Relaxed structures: R-3m PtCoO2(0001) on Pm-3m Pd3Sn(111)

4 cells of PtCoO2(0001) on 1 of Pd3Sn(111), with [2-1-10] along [10-1]; the film is strained by +0.3% and +0.3% in the plane and +0.1% along its normal. The learned potential PET-MAD placed the film on the substrate, for up to three pairs of terminations. DFT then relaxed up to 6 Å on each side of the interface, with the rest of the substrate held and the rest of the film rigid, and the same atoms of each slab alone.

The interface (8 Co, 16 O, 15 Pd, 8 Pt and 5 Sn atoms), relaxed in r2SCAN+rVV10:
52
Lattice="5.647 0 0 -2.8235 4.8905 0 0 0 34.56" pbc="T T F"
Pd 1.412 0.815 6.741
Pd 4.245 0.813 6.748
Sn -0.003 3.262 6.651
Pd 2.825 3.265 6.741
Pd 1.4 2.45 8.991
Pd -1.41 2.452 8.995
Sn -2.82 4.889 8.973
Pd -0.001 4.886 8.996
Pd 0 1.63 11.277
Sn 2.824 1.63 11.277
Pd -1.412 4.075 11.277
Pd 1.412 4.075 11.277
Sn -0.003 3.262 13.544
Pd 1.408 0.816 13.577
Pd 4.23 0.818 13.575
Pd 2.821 3.263 13.577
Pd -1.409 2.45 15.842
Pd 1.404 2.45 15.84
Pd -0.003 4.886 15.842
Sn 5.644 0.002 15.87
Pt 2.836 1.623 18.117
Pt 0.008 1.656 18.092
Pt -1.389 4.063 18.094
Pt 1.394 4.056 18.092
O 0.004 1.618 20.178
O 2.827 1.628 20.17
O -1.417 4.079 20.18
O 1.424 4.08 20.178
Co -1.409 2.444 21.133
Co 1.416 2.444 21.133
Co -2.82 4.889 21.138
Co 0.003 4.889 21.134
O 1.417 0.815 22.099
O 4.237 0.815 22.1
O 0.003 3.259 22.099
O 2.827 3.257 22.1
Pt 1.415 0.815 24.103
Pt 4.239 0.815 24.103
Pt 0.003 3.26 24.103
Pt 2.827 3.26 24.103
O 1.417 0.817 26.073
O 4.241 0.817 26.073
O 0.006 3.262 26.073
O 2.829 3.262 26.073
Co 0.004 1.633 27.067
Co 2.828 1.633 27.067
Co -1.407 4.078 27.067
Co 1.416 4.078 27.067
O 0.004 0.004 27.934
O 2.828 0.004 27.934
O -1.408 2.449 27.934
O 1.416 2.449 27.934

The strained slab of R-3m PtCoO2(0001) alone (8 Co, 16 O and 8 Pt atoms), relaxed in r2SCAN+rVV10:
32
Lattice="5.647 0 0 -2.8235 4.8905 0 0 0 23.04" pbc="T T F"
Pt 0 1.628 6.63
Pt 2.823 1.628 6.629
Pt -1.412 4.073 6.629
Pt 1.411 4.073 6.63
O -0.002 1.628 8.672
O 2.823 1.628 8.672
O -1.413 4.073 8.672
O 1.41 4.073 8.672
Co 1.411 2.443 9.631
Co 4.234 2.443 9.632
Co -0.001 4.888 9.632
Co 2.823 4.888 9.631
O 1.41 0.813 10.601
O 4.234 0.812 10.601
O -0.001 3.258 10.601
O 2.822 3.258 10.601
Pt 1.411 0.816 12.604
Pt 4.234 0.816 12.604
Pt -0.001 3.261 12.604
Pt 2.822 3.261 12.604
O 1.413 0.818 14.574
O 4.237 0.818 14.574
O 0.001 3.263 14.574
O 2.825 3.263 14.574
Co 0 1.633 15.568
Co 2.824 1.633 15.568
Co -1.412 4.079 15.568
Co 1.412 4.079 15.568
O 0 0.004 16.435
O 2.823 0.004 16.435
O -1.412 2.45 16.435
O 1.412 2.45 16.435
